Relaxed structures: amorphous SiO2/HfO2 with an oxide layer of 75% Mg and 25% Cs

Each slab has the added oxide between SiO2 below and HfO2 above. Learned potentials melted, quenched and relaxed it. DFT then relaxed only its middle, for up to 12 steps.

A slab (Cs2Hf24Mg6O103Si24), relaxed in r2SCAN:
159
Lattice="10.5 0 0 0 10.5 0 0 0 28" pbc="T T F"
O 6.786 10.088 5.051
O 4.285 0.281 5.244
O 1.712 0.873 5.18
O 9.535 0.22 5.256
O 4.627 8.132 5.311
O 7.779 2.079 5.611
O 3.583 2.873 5.603
O 4.343 5.45 5.558
O 2.183 6.984 5.626
Si 5.308 9.598 5.662
Si 8.001 0.454 5.789
Si 3.167 1.306 5.812
O 9.868 6.897 5.935
Si 0.483 0.132 5.991
Si 3.774 6.914 6.022
O 8.024 4.979 6.202
O 0.832 9.074 6.264
Si 4.42 4.039 6.386
Si 0.841 7.464 6.414
Si 7.532 3.424 6.534
O 5.934 3.531 6.593
Si 8.569 6.41 6.825
O 7.524 7.674 7.067
O 5.565 9.463 7.259
O 7.997 10.326 7.318
O 0.487 0.898 7.438
O 3.092 1.121 7.417
O 3.866 6.94 7.667
Si 7.041 9.083 7.82
O 8.294 2.97 7.886
O 3.903 4.361 7.9
O 1.005 6.893 7.938
O 9.058 6.115 8.335
Si 1.804 0.98 8.383
Si 3.947 5.738 8.773
O 2.145 9.967 8.932
O 7.045 9.232 9.405
Si 8.422 2.577 9.452
Si 1.154 6.627 9.526
O 1.685 1.976 9.616
O 2.549 5.707 9.688
O 7.198 1.529 9.756
Si 8.849 5.593 9.849
O 5.204 5.913 9.785
O 9.766 1.902 9.965
O 8.353 4.081 10.132
O 10.427 5.83 10.294
O 1.247 8.011 10.335
Si 6.969 0.047 10.394
Si 1.971 9.479 10.441
O 7.704 6.497 10.618
Si 0.587 1.682 10.978
Si 6.109 6.487 11.036
O 5.546 0.009 11.14
O 1.039 0.056 11.188
O 3.305 9.178 11.281
Mg 2.59 4.182 11.398
O 8.177 10.231 11.422
O 5.615 7.939 11.52
O 1.248 2.91 11.841
Si 4.773 9.314 11.941
O 4.334 3.602 12.003
O 10.016 1.44 12.418
O 6.001 5.594 12.403
O 2.185 5.647 12.585
Si 8.643 0.652 12.661
O 7.538 1.823 12.927
Cs 10.432 7.693 12.907
Si 5.109 4.405 13.092
O 4.753 9.496 13.52
Mg 0.43 2.835 13.618
O 8.779 10.158 13.92
Si 7.671 2.801 14.222
O 6.188 3.631 14.169
O 9.025 3.711 14.187
Si 2.425 5.58 14.152
O 4.047 4.911 14.325
Cs 6.862 7.714 14.388
O 1.398 4.487 14.882
O 2.266 7.042 14.856
O 0.639 1.522 15.123
Mg 4.225 10.29 15.211
O 3.515 1.563 15.385
O 7.745 1.773 15.503
Mg 4.483 3.242 15.524
O 0.278 9.003 15.476
Hf 9.782 0.144 15.592
Mg 10.029 4.558 15.722
Hf 1.65 8.048 16.574
Hf 2.015 1.58 16.729
O 5.581 10.314 16.734
O 0.363 6.203 16.795
O 2.876 9.794 16.75
O 5.908 3.171 17.029
O 3.217 3.447 17.045
O 8.618 3.891 16.96
O 5.744 6.607 17.04
O 8.242 6.663 17.123
O 8.301 10.041 17.053
Hf 6.88 1.225 17.308
O 0.661 3.148 17.319
O 2.945 6.574 17.299
O 0.305 0.52 17.498
Hf 6.941 5.043 17.529
Hf 1.806 4.89 17.6
Mg 7.036 8.256 17.609
O 0.301 8.374 18.262
Hf 9.657 6.688 18.534
Hf 4.207 10.06 18.51
Hf 9.586 3.351 18.609
Hf 4.417 6.782 18.642
Hf 4.46 3.133 18.676
Hf 9.594 9.984 18.675
O 5.537 1.346 18.837
O 2.955 1.41 18.783
O 5.51 8.531 18.764
O 8.436 1.493 18.887
O 5.526 4.908 18.95
O 0.292 4.989 19.011
O 8.226 4.932 19.148
O 8.354 8.376 19.136
O 3.039 8.456 19.126
O 3.029 4.822 19.182
O 4.18 3.174 20.748
O 9.431 3.17 20.745
O 4.181 6.673 20.747
O 9.43 6.669 20.745
O 4.18 10.171 20.747
O 9.429 10.169 20.746
O 1.652 3.17 20.944
O 6.902 3.17 20.942
O 1.652 6.672 20.942
O 6.901 6.67 20.941
O 1.652 10.172 20.943
O 6.901 10.17 20.941
Hf 2.764 1.421 21.232
Hf 8.014 1.42 21.227
Hf 2.765 4.923 21.231
Hf 8.015 4.92 21.228
Hf 2.766 8.422 21.23
Hf 8.014 8.421 21.228
Hf 0.177 3.17 22.331
Hf 5.429 3.17 22.333
Hf 0.177 6.669 22.331
Hf 5.428 6.669 22.331
Hf 0.178 10.169 22.332
Hf 5.428 10.169 22.332
O 4.131 1.423 22.706
O 9.38 1.423 22.703
O 4.131 4.927 22.707
O 9.381 4.922 22.704
O 4.131 8.423 22.706
O 9.38 8.421 22.703
O 1.323 1.419 22.755
O 6.573 1.42 22.754
O 1.321 4.92 22.753
O 6.573 4.919 22.753
O 1.323 8.421 22.755
O 6.574 8.419 22.751

A slab (Cs2Hf24Mg6O103Si24), relaxed in r2SCAN:
159
Lattice="10.5 0 0 0 10.5 0 0 0 29" pbc="T T F"
O 10.209 9.089 5.487
O 7.659 10.104 5.478
O 9.969 1.146 5.575
O 5.818 1.536 5.592
O 5.078 9.391 5.552
O 4.571 6.675 5.668
O 2.568 8.235 5.687
O 1.618 2.688 5.838
O 4.926 4.071 6.039
Si 9.177 10.267 6.008
Si 6.171 0 6.053
O 2.42 5.132 6.079
Si 4.148 8.184 6.142
O 7.561 3.459 6.227
Si 1.2 8.951 6.201
O 1.77 10.483 6.213
Si 0.911 1.338 6.344
Si 6.017 2.934 6.431
Si 4.015 5.354 6.456
Si 1.333 4.062 6.672
O 10.188 4.301 6.679
Si 8.727 3.839 7.316
O 0.701 8.116 7.505
O 9.097 10.41 7.648
O 6.209 0.022 7.683
O 4.386 8.223 7.764
O 0.667 1.459 7.943
O 5.759 2.565 8.002
O 4.184 5.686 8.065
O 1.819 3.884 8.194
O 8.077 5.046 8.177
O 8.884 2.545 8.289
Si 9.695 1.157 8.534
Si 5.887 1.155 8.793
Si 4.749 7.035 8.825
O 1.835 6.394 9.018
O 6.361 6.863 9.035
Si 0.97 7.788 9.04
O 4.426 0.888 9.469
Si 1.665 4.853 9.502
Si 7.297 5.615 9.496
O 10.048 7.588 9.718
O 1.884 8.781 9.904
O 9.89 0.539 9.999
O 6.999 1.012 9.972
O 6.34 4.59 10.304
O 4.147 7.431 10.284
O 1.923 1.006 10.419
O 0.281 5.081 10.384
O 2.804 4.264 10.472
O 8.337 6.072 10.674
Si 3.463 0.762 10.751
Si 9.905 6.392 10.791
Si 3.027 8.385 10.991
Si 0.443 1.216 11.055
O 0.035 2.718 11.204
O 3.612 9.808 11.455
Si 6.985 1.077 11.61
O 3.803 2 11.799
Si 3.27 3.588 11.846
Si 6.224 4.215 11.899
O 6.698 2.649 11.964
O 10.408 6.998 12.205
O 5.868 0.23 12.345
O 8.36 0.587 12.324
O 4.637 4.29 12.327
O 2.45 7.613 12.295
O 0.368 0.49 12.549
Mg 0.168 3.724 12.776
Cs 7.37 7.99 12.948
O 2.138 3.652 12.963
O 7.001 5.061 12.97
Si 1.135 7.36 13.248
Si 9.524 0.866 13.408
Mg 5.097 1.595 13.434
O 9.656 4.999 13.796
O 9.519 2.398 13.936
O 0.723 8.638 14.141
Mg 7.986 3.891 14.194
O 1.457 6.247 14.368
O 6.406 2.646 14.607
O 9.394 0.063 14.845
Mg 2.591 3.202 14.751
O 3.843 1.655 15.007
Hf 10.411 5.447 15.489
O 0.989 3.674 15.687
Cs 3.98 7.324 15.736
Hf 10.29 9.084 15.829
Mg 9.927 2.466 15.914
O 9.239 7.331 15.889
O 3.814 4.183 16.031
Hf 5.216 2.735 16.109
O 8.818 4.19 16.115
O 1.439 9.723 16.793
Mg 2.919 0.579 17.178
O 6.42 8.792 17.424
O 6.729 2.754 17.508
O 1.346 5.588 17.451
O 6.81 5.761 17.589
O 4.485 1.586 17.68
O 1.806 2.188 17.693
Hf 2.585 4.017 17.659
O 9.454 2.124 17.766
Hf 8.002 7.586 17.787
Hf 8.237 4.062 18.048
O 9.782 8.829 17.962
O 9.196 6.024 18.316
O 3.376 9.631 18.538
O 4.331 4.112 18.759
Hf 1.244 9.194 18.8
O 4.39 7.206 18.863
Hf 5.653 2.222 19.147
Hf 0.342 2.263 19.142
Hf 5.274 9.04 19.058
Hf 0.368 5.656 19.247
Hf 5.555 5.717 19.179
O 9.656 3.929 19.491
O 6.325 0.401 19.611
O 1.635 3.976 19.598
O 6.92 7.487 19.644
O 1.171 0.453 19.67
O 6.828 3.942 19.706
O 1.388 7.398 19.658
O 0.27 2.186 21.312
O 5.521 2.188 21.316
O 0.275 5.689 21.315
O 5.524 5.687 21.315
O 0.273 9.191 21.315
O 5.524 9.19 21.317
O 2.799 2.188 21.514
O 8.049 2.187 21.512
O 2.802 5.686 21.513
O 8.052 5.687 21.51
O 2.801 9.188 21.513
O 8.05 9.188 21.519
Hf 1.688 0.436 21.798
Hf 6.938 0.437 21.802
Hf 1.688 3.937 21.799
Hf 6.937 3.937 21.799
Hf 1.69 7.437 21.799
Hf 6.939 7.437 21.8
Hf 4.273 2.187 22.903
Hf 9.525 2.186 22.899
Hf 4.276 5.686 22.902
Hf 9.524 5.686 22.9
Hf 4.275 9.187 22.902
Hf 9.528 9.186 22.903
O 0.323 0.438 23.272
O 3.13 0.438 23.325
O 5.572 0.439 23.274
O 8.382 0.439 23.327
O 0.32 3.937 23.27
O 3.129 3.938 23.328
O 5.571 3.936 23.272
O 8.38 3.937 23.323
O 0.322 7.438 23.271
O 3.131 7.438 23.324
O 5.572 7.435 23.273
O 8.381 7.434 23.326

A slab (Cs2Hf24Mg6O103Si24), relaxed in r2SCAN:
159
Lattice="10.5 0 0 0 10.5 0 0 0 29" pbc="T T F"
O 7.376 3.233 5.107
O 6.539 0.26 5.515
Si 7.037 1.801 5.892
O 9.09 5.178 6.007
Si 7.638 4.477 6.148
O 6.461 5.6 6.061
O 8.537 1.467 6.42
O 4.227 7.091 6.521
O 10.352 9.984 6.476
O 5.668 2.308 6.632
O 6.605 8.215 6.579
O 0.634 2.072 6.7
O 10.481 7.232 6.735
Si 6.073 9.755 6.731
Si 5.798 6.813 6.89
O 4.453 9.65 6.868
Si 9.944 0.983 7.006
O 2.06 8.692 7.002
O 3.15 3.108 7.097
O 0.946 4.693 7.109
Si 10.15 5.696 7.132
Si 3.575 8.362 7.338
Si 0.469 8.68 7.252
Si 1.544 3.213 7.438
O 7.687 3.846 7.646
Si 4.573 2.698 7.758
O 6.627 10.364 8.147
O 5.784 6.479 8.497
O 9.738 0.863 8.607
O 9.519 5.755 8.626
O 4.537 1.378 8.714
O 5.279 3.87 8.672
O 0.088 8.867 8.834
O 3.736 7.984 8.927
O 1.504 2.949 9.026
Si 6.876 3.673 9.03
Si 5.978 0.838 9.279
O 6.965 2.14 9.551
Si 10.307 10.271 9.647
Si 4.773 6.993 9.694
Si 8.763 5.804 10.014
O 7.572 4.67 10.108
O 1.084 0.566 10.282
O 8.109 7.252 10.326
Si 1.446 2.144 10.463
O 3.95 5.847 10.515
O 5.687 10.398 10.485
O 9.274 9.966 10.823
O 5.594 7.687 10.932
O 9.977 5.545 11.027
O 0.351 3.002 11.341
O 2.772 2.063 11.399
Si 7.077 7.488 11.574
Si 0.365 4.529 11.931
O 1.937 5.012 11.986
Si 3.541 5.274 11.981
O 4.336 3.88 12.271
O 7.364 8.995 12.297
Si 8.972 9.498 12.327
Mg 5.457 9.943 12.306
Si 3.86 2.331 12.581
O 7.315 6.367 12.659
O 5.033 1.273 12.777
O 9.807 8.213 12.807
Cs 7.352 3.234 13.124
O 3.924 6.244 13.241
O 9.186 0.248 13.33
O 10.16 4.753 13.332
Mg 9.109 6.386 13.353
O 3.239 2.415 14.127
O 4.796 8.648 14.099
O 2.145 7.903 14.249
Si 3.648 7.453 14.313
Mg 0.339 8.213 14.47
O 1.529 0.729 14.919
Hf 10.097 0.776 15.002
O 9.596 2.798 15.09
Cs 1.614 4.651 15.151
O 9.366 6.999 15.215
Si 2.935 1.405 15.367
O 10.048 9.454 15.764
O 4.039 0.305 15.94
O 7.228 10.066 15.904
O 3.887 7.003 15.953
Hf 5.488 9.198 15.965
Hf 8.514 8.264 16.428
Si 8.968 2.867 16.566
O 7.393 2.531 16.66
O 2.827 2.263 16.76
O 6.515 7.664 16.804
O 9.536 1.341 17.018
O 9.38 4.106 17.575
Hf 3.731 6.209 17.809
Hf 7.327 0.837 17.896
O 5.403 10.016 17.893
O 5.366 5.111 17.998
O 1.966 5.271 17.984
O 8.904 6.979 18.027
Hf 3.784 0.985 18.111
O 8.691 9.631 18.105
O 1.955 10.491 18.183
Mg 0.092 6.008 18.257
Mg 7.074 6.183 18.293
O 5.657 1.976 18.521
Mg 0.086 0.793 18.567
O 3.688 7.842 18.912
O 8.379 1.828 19.245
O 0.539 7.713 19.172
O 0.481 2.546 19.337
O 3.447 2.572 19.385
Hf 5.323 3.716 19.482
Hf 1.97 9.068 19.548
Hf 9.116 3.548 19.581
Hf 1.928 3.874 19.56
Hf 9.073 8.46 19.591
Hf 5.592 8.932 19.627
O 7.07 7.594 19.713
O 7.242 4.611 19.843
O 0.14 5.013 20.029
O 3.722 5.036 20.013
O 3.788 10.215 20.029
O 7.015 10.246 20.018
O 0.132 10.048 20.082
O 1.944 3.755 21.672
O 5.438 3.756 21.671
O 8.941 3.76 21.666
O 1.939 9.006 21.669
O 5.447 9.007 21.667
O 8.937 9.008 21.67
O 1.94 1.031 21.869
O 5.444 1.031 21.863
O 8.941 1.036 21.854
O 1.944 6.281 21.865
O 5.441 6.283 21.861
O 8.94 6.284 21.862
Hf 0.191 5.17 22.152
Hf 3.692 5.166 22.157
Hf 7.19 5.168 22.152
Hf 0.188 10.418 22.153
Hf 3.69 10.419 22.152
Hf 7.193 10.416 22.152
Hf 8.941 2.502 23.248
Hf 1.941 2.504 23.257
Hf 5.443 2.501 23.254
Hf 1.941 7.752 23.253
Hf 5.442 7.752 23.252
Hf 8.94 7.753 23.253
O 0.189 3.796 23.624
O 3.69 3.794 23.631
O 7.189 3.793 23.622
O 0.186 9.046 23.625
O 3.691 9.045 23.621
O 7.19 9.045 23.628
O 0.186 1.355 23.68
O 3.693 1.353 23.68
O 7.196 1.351 23.677
O 0.191 6.604 23.678
O 3.693 6.605 23.68
O 7.19 6.602 23.679

A slab (Cs2Hf24Mg6O103Si24), relaxed in r2SCAN:
159
Lattice="10.5 0 0 0 10.5 0 0 0 29" pbc="T T F"
O 6.931 1.698 5.356
O 6.355 4.455 5.586
O 7.755 9.486 5.58
O 8.863 3.273 5.705
O 6.727 7.056 5.856
O 9.401 7.14 5.943
Si 7.271 3.165 6
Si 6.895 0.259 6.158
O 0.881 2.665 6.193
Si 8.002 7.991 6.242
O 5.298 10.439 6.16
O 4.234 6.1 6.271
Si 5.842 5.8 6.401
O 1.516 6.285 6.409
O 3.029 1.208 6.778
Si 10.006 3.238 6.843
O 3.01 3.944 6.801
Si 10.464 6.344 6.949
Si 2.876 5.554 6.994
Si 2.219 2.569 7.112
O 10.113 4.796 7.288
Si 4.367 0.51 7.364
O 7.133 3.147 7.613
O 7.339 0.576 7.717
O 8.03 8.326 7.827
O 6.109 5.636 7.988
O 9.803 2.257 8.161
O 5.075 1.674 8.266
O 4.183 9.731 8.326
O 10.271 7.116 8.373
Si 6.678 1.872 8.483
O 2.779 5.827 8.594
O 1.797 2.549 8.692
Si 8.895 7.682 9.032
Si 0.357 1.92 9.313
Si 6.35 6.404 9.373
O 5.589 7.8 9.399
Si 5.146 9.36 9.616
O 0.562 0.366 9.654
O 7.943 6.575 9.685
O 7.348 2.291 9.905
O 6.218 10.42 9.991
O 9.402 8.795 10.117
Si 2.669 5.546 10.174
O 1.494 8.563 10.416
O 5.868 5.348 10.501
Si 0.237 9.571 10.621
O 10.045 2.489 10.673
O 4.038 9.326 10.839
O 3.369 6.798 10.918
Si 8.421 2.726 11.006
O 3.242 4.165 10.957
O 1.209 5.301 10.994
Si 2.867 8.319 11.224
O 8.163 4.267 11.411
Cs 4.744 1.541 11.744
Si 6.77 5.024 11.797
Si 2.032 4.361 12.092
O 0.24 10.057 12.172
O 8.061 1.848 12.319
O 7.158 6.436 12.507
O 5.888 4.151 12.834
O 2.684 8.423 12.812
O 1.451 3.083 12.934
Mg 0.406 1.348 12.986
O 2.544 5.204 13.402
Mg 3.478 6.9 13.772
Si 7.98 1.537 13.906
Mg 1.173 9.114 13.871
O 7.523 10.478 14.026
Si 6.918 6.627 14.094
O 9.503 1.65 14.4
O 5.326 6.429 14.424
O 7.796 7.904 14.512
O 1.464 0.464 14.562
O 6.947 2.465 14.759
Hf 5.814 4.094 14.84
O 7.575 5.357 14.912
Hf 1.944 3.897 14.982
O 2.148 7.655 15.119
Si 8.136 9.388 15.071
O 9.751 9.521 15.303
O 3.894 3.25 15.359
O 0.513 5.583 15.56
Hf 0.198 0.827 15.979
O 0.668 2.82 16.016
Cs 4.281 9.709 16.031
Mg 9.115 5.712 16.133
Si 1.748 6.501 16.15
O 2.828 5.255 16.305
O 7.34 9.568 16.443
O 5.911 4.361 16.887
Hf 4.026 3.51 17.534
O 8.922 1.841 17.609
O 9.02 4.447 17.647
O 9.019 7.103 17.634
O 1.609 7.175 17.614
O 1.121 0.039 17.664
O 5.501 2.089 17.797
O 5.835 7.489 17.804
O 2.271 2.633 17.907
Mg 0.189 3.286 18.008
Hf 7.342 3.325 18.015
Mg 0.368 8.607 18.181
Hf 7.534 8.553 18.158
O 9.321 9.548 18.701
O 3.861 5.01 18.842
O 3.728 10.351 18.915
Hf 2.156 1.104 19.19
O 0.503 4.875 19.207
O 6.96 10.191 19.212
Hf 8.895 0.821 19.336
O 7.159 4.886 19.287
Hf 9.118 5.888 19.27
Hf 5.498 6.287 19.28
Hf 5.337 0.851 19.391
Hf 2.057 6.167 19.391
O 0.226 1.887 19.72
O 7.316 2.204 19.765
O 0.348 7.388 19.823
O 3.83 2.25 19.867
O 3.768 7.313 19.863
O 7.418 7.341 19.853
O 2.046 0.96 21.458
O 5.549 0.96 21.457
O 9.044 0.954 21.455
O 2.04 6.208 21.456
O 5.547 6.211 21.453
O 9.05 6.204 21.453
O 2.047 3.485 21.646
O 5.546 3.486 21.644
O 9.046 3.48 21.65
O 2.046 8.735 21.647
O 5.546 8.737 21.645
O 9.048 8.731 21.646
Hf 0.297 2.366 21.938
Hf 3.796 2.369 21.939
Hf 7.295 2.367 21.94
Hf 0.296 7.615 21.94
Hf 3.795 7.62 21.936
Hf 7.295 7.618 21.934
Hf 2.046 4.952 23.038
Hf 5.546 4.953 23.035
Hf 9.046 4.952 23.038
Hf 2.047 10.202 23.039
Hf 5.547 10.203 23.038
Hf 9.046 10.2 23.038
O 0.294 0.992 23.41
O 3.796 0.994 23.409
O 7.297 0.994 23.414
O 0.293 6.242 23.414
O 3.794 6.244 23.406
O 7.296 6.245 23.406
O 0.297 3.801 23.464
O 3.797 3.804 23.464
O 7.293 3.804 23.464
O 0.297 9.051 23.466
O 3.797 9.052 23.466
O 7.295 9.052 23.461

A slab (Cs2Hf24Mg6O103Si24), relaxed in r2SCAN:
159
Lattice="10.5 0 0 0 10.5 0 0 0 29" pbc="T T F"
O 0.493 5.216 5.361
O 2.573 7.153 5.548
O 10.473 7.84 5.803
O 10.097 2.412 5.964
Si 1.056 6.641 5.986
O 5.292 7.533 6.068
O 3.752 9.564 6.101
O 7.954 8.522 6.214
Si 0.107 3.94 6.353
O 7.368 5.939 6.428
Si 3.743 7.962 6.401
O 5.491 1.182 6.567
Si 6.806 7.455 6.684
O 10.063 10.273 6.691
O 2.925 1.389 6.84
Si 9.496 8.738 6.756
Si 4.159 0.345 6.993
O 8.011 1.134 7.101
Si 9.605 1.288 7.072
O 1.523 3.655 7.057
O 6.892 3.44 7.221
O 9.396 4.462 7.29
Si 6.64 1.864 7.498
Si 7.82 4.749 7.454
O 1.114 6.364 7.578
Si 2.595 2.684 7.73
O 3.906 3.559 8.049
O 3.295 7.754 7.965
O 6.683 7.696 8.296
O 9.544 8.254 8.317
O 5.128 5.672 8.517
O 4.412 10.347 8.529
O 10.08 1.79 8.566
Si 2.109 6.927 8.71
O 7.615 5.301 8.972
O 6.284 1.548 9.064
O 2.072 2.208 9.166
Si 4.027 4.717 9.17
Si 6.416 6.373 9.18
O 2.741 5.651 9.501
Si 5.624 0.14 9.592
Si 10.063 7.618 9.688
O 1.219 7.883 9.71
Si 0.549 2.171 9.822
O 6.905 9.666 9.755
O 10.011 6.031 9.86
O 10.448 3.546 10.45
O 4.571 4.064 10.558
O 6.541 7.116 10.64
O 9.036 8.288 10.754
Si 7.414 8.547 10.833
O 4.823 0.049 10.97
O 0.604 1.065 11.009
Si 10.122 5.02 11.135
O 8.691 5.12 11.907
Si 5.02 3.673 12.069
O 0.827 5.438 12.092
O 7.135 9.195 12.263
Si 4.443 0.663 12.413
O 2.862 0.944 12.413
O 5.264 2.092 12.364
O 6.338 4.442 12.521
Cs 2.504 7.837 12.478
Si 1.23 1.073 12.556
O 3.75 4.104 13.021
Mg 1.637 4.141 13.18
Si 7.62 5.297 13.152
Cs 8.299 1.731 13.263
O 0.838 2.447 13.262
O 0.699 10.313 13.395
O 7.061 6.79 13.558
O 4.846 10.074 13.553
Hf 6.319 8.621 13.966
O 8.239 4.63 14.455
Si 3.871 4.015 14.704
O 2.337 4.409 15.015
O 4.896 5.168 15.144
O 4.278 2.577 15.21
O 7.529 9.469 15.232
Mg 0.837 10.033 15.231
O 4.941 7.812 15.393
O 2.011 8.273 15.51
O 0.239 6.168 15.664
Mg 8.835 5.347 16.134
Si 0.719 7.553 16.243
O 10.118 8.771 16.176
Mg 1.107 4.568 16.398
Mg 3.578 1.468 16.49
O 2.068 0.205 16.635
Hf 3.707 8.837 16.552
Hf 5.474 6.116 16.72
O 4.806 10.486 16.886
Hf 8.136 8.986 17.012
O 9.878 4.023 17.137
O 7.113 4.934 17.136
O 6.607 7.765 17.35
O 8.968 6.992 17.601
O 3.952 7.147 17.728
O 1.276 7.38 17.831
O 10.126 0.308 17.937
O 4.791 4.376 17.963
O 7.221 0.227 18.072
O 1.788 3.858 18.134
Hf 1.616 0.327 18.618
O 3.292 1.623 18.618
O 3.293 9.466 18.719
Hf 5.145 0.281 18.843
Hf 6.742 3.934 18.778
Hf 10.36 3.741 18.949
O 8.447 2.726 19.102
Hf 10.067 7.5 19.091
Hf 8.767 0.651 19.244
Hf 3.44 3.756 19.209
Mg 6.916 7.581 19.303
O 8.593 8.94 19.259
Hf 2.83 7.475 19.363
O 5.714 2.223 19.55
O 0.629 1.945 19.653
O 0.15 5.638 19.663
O 6.434 5.669 19.683
O 0.937 9.033 19.674
O 5.769 9.114 19.716
O 2.982 5.613 19.8
O 9.714 3.885 21.248
O 9.712 7.384 21.249
O 4.463 0.386 21.256
O 9.713 0.383 21.252
O 4.463 3.89 21.259
O 4.462 7.386 21.259
O 6.992 0.383 21.443
O 6.993 3.883 21.444
O 1.743 0.383 21.456
O 1.744 3.882 21.453
O 1.743 7.385 21.454
O 6.989 7.381 21.451
Hf 0.63 2.132 21.738
Hf 5.878 2.132 21.734
Hf 0.63 5.633 21.734
Hf 5.875 5.63 21.742
Hf 0.629 9.132 21.737
Hf 5.878 9.133 21.736
Hf 3.217 0.383 22.844
Hf 8.463 0.38 22.835
Hf 3.215 3.882 22.845
Hf 8.466 3.88 22.834
Hf 3.215 7.383 22.846
Hf 8.466 7.379 22.835
O 4.513 2.136 23.211
O 9.761 2.135 23.209
O 4.512 5.633 23.221
O 9.761 5.63 23.206
O 4.514 9.135 23.215
O 9.762 9.129 23.209
O 2.07 2.133 23.27
O 7.319 2.13 23.258
O 2.07 5.633 23.265
O 7.32 5.628 23.263
O 2.071 9.133 23.269
O 7.321 9.134 23.258

A slab (Cs2Hf24Mg6O103Si24), relaxed in r2SCAN:
159
Lattice="10.5 0 0 0 10.5 0 0 0 28" pbc="T T F"
O 1.396 0.926 5.047
O 4.021 1.155 5.089
O 2.792 8.955 5.094
O 6.609 2.054 5.243
O 0.823 3.657 5.353
Si 2.76 0.124 5.508
O 9.337 1.757 5.495
O 4.261 6.503 5.544
O 4.731 3.863 5.618
Si 0.438 2.083 5.737
Si 5.057 2.26 5.775
O 1.676 6.366 5.942
Si 2.963 7.455 5.925
Si 7.914 2.068 6.248
O 9.622 5.495 6.154
Si 0.707 5.04 6.291
Si 5.08 5.308 6.343
O 6.716 5.609 6.355
Si 8.201 5.135 6.924
O 8.079 3.522 6.952
O 2.84 0.066 7.127
O 0.707 1.94 7.319
O 7.493 1.018 7.439
O 5.08 1.998 7.388
O 3.342 8.028 7.402
O 5.368 9.921 7.702
O 1.086 4.467 7.803
O 4.499 5.243 7.872
Si 3.788 9.513 7.895
Si 6.01 0.874 8.117
O 8.447 5.785 8.381
Cs 0.16 9.608 8.437
Si 0.792 3.009 8.522
O 1.875 2.227 9.472
Si 4.214 5.453 9.472
O 3.533 9.376 9.527
O 5.931 1.1 9.666
O 10.212 3.125 9.745
O 2.626 5.323 9.802
Si 8.02 6.405 9.836
O 7.869 8.045 9.82
O 4.564 6.999 9.961
O 6.694 5.564 10.126
O 4.797 4.164 10.307
O 8.192 0.219 10.451
Si 4.091 8.361 10.722
Si 7.039 1.354 10.824
Si 0.877 2.471 10.799
O 7.186 2.972 10.886
Si 8.508 9.139 10.93
O 10.04 8.821 11.044
Si 6.24 4.315 11.07
O 8.939 5.997 11.053
Si 2.11 5.055 11.32
O 0.415 1.149 11.538
O 0.865 6.069 11.521
O 1.77 3.513 11.632
O 5.218 9.109 11.623
O 2.974 7.972 11.866
O 6.352 0.871 12.189
Si 9.921 5.627 12.27
O 3.204 5.426 12.426
Mg 0.81 8.117 12.416
O 7.674 8.993 12.356
O 6.061 4.736 12.588
O 9.987 4.138 12.726
Si 6.248 9.809 12.68
Si 0.143 0.777 13.154
Si 3.249 6.866 13.183
O 9.911 6.851 13.39
O 0.579 9.739 13.449
O 9.062 1.052 13.49
O 4.731 6.865 13.761
O 1.051 1.715 14.041
Cs 3.849 2.302 13.996
Si 5.94 5.694 13.962
O 1.967 7.239 14.061
Mg 8.376 7.971 14.13
O 7.225 6.548 14.155
O 6.191 10.033 14.257
Mg 0.168 3.34 14.461
Hf 7.798 0.741 15.049
O 5.504 4.63 15.085
O 1.722 4.526 15.153
O 9.492 4.748 15.239
Hf 0.449 6.079 15.243
O 8.855 9.533 15.263
Mg 0.387 9.473 15.365
O 8.046 2.44 16.023
O 10.383 7.753 16.295
O 0.387 2.764 16.829
O 3.838 2.957 16.87
O 7.338 0.133 16.994
O 3.978 0.214 17.007
O 3.681 5.47 17.035
Hf 9.113 3.941 17.087
Hf 5.377 4.342 17.071
O 7.347 5.047 17.15
O 0.262 10.37 17.069
Hf 2.08 4 17.218
O 0.397 5.338 17.179
O 7.176 8.068 17.389
Hf 8.934 9.192 17.429
Mg 5.677 9.517 17.399
Mg 2.792 9.373 17.801
O 4.417 8.222 17.908
O 5.838 2.709 18.328
Hf 3.944 1.515 18.45
O 1.925 7.775 18.382
Hf 0.42 1.354 18.46
Hf 7.36 1.419 18.624
O 9.064 2.513 18.614
Hf 7.471 6.488 18.568
Hf 3.668 6.647 18.634
O 2.109 2.552 18.661
Hf 0.351 6.664 18.657
O 9.206 7.783 18.82
O 5.557 5.582 18.927
O 9.109 5.249 19.001
O 9.027 10.496 19.031
O 2.136 0.131 19.086
O 5.66 0.178 19.088
O 2.042 5.255 19.068
O 0.345 1.252 20.698
O 3.854 1.252 20.7
O 7.344 1.252 20.701
O 0.349 6.503 20.698
O 3.853 6.501 20.699
O 7.346 6.503 20.699
O 0.349 3.972 20.887
O 3.851 3.971 20.889
O 7.353 3.972 20.891
O 0.345 9.223 20.901
O 3.848 9.222 20.898
O 7.343 9.221 20.9
Hf 2.1 5.086 21.176
Hf 5.601 5.089 21.176
Hf 9.1 5.087 21.177
Hf 2.096 10.334 21.182
Hf 5.596 10.339 21.187
Hf 9.093 10.335 21.184
Hf 0.347 2.499 22.281
Hf 3.849 2.5 22.283
Hf 7.349 2.501 22.285
Hf 0.345 7.746 22.287
Hf 3.847 7.747 22.287
Hf 7.343 7.746 22.288
O 2.097 1.2 22.654
O 5.597 1.204 22.663
O 9.094 1.201 22.657
O 2.098 3.642 22.701
O 5.599 3.646 22.702
O 9.101 3.644 22.707
O 2.096 6.447 22.654
O 5.598 6.449 22.658
O 9.097 6.449 22.656
O 2.096 8.89 22.71
O 5.594 8.893 22.716
O 9.093 8.89 22.712
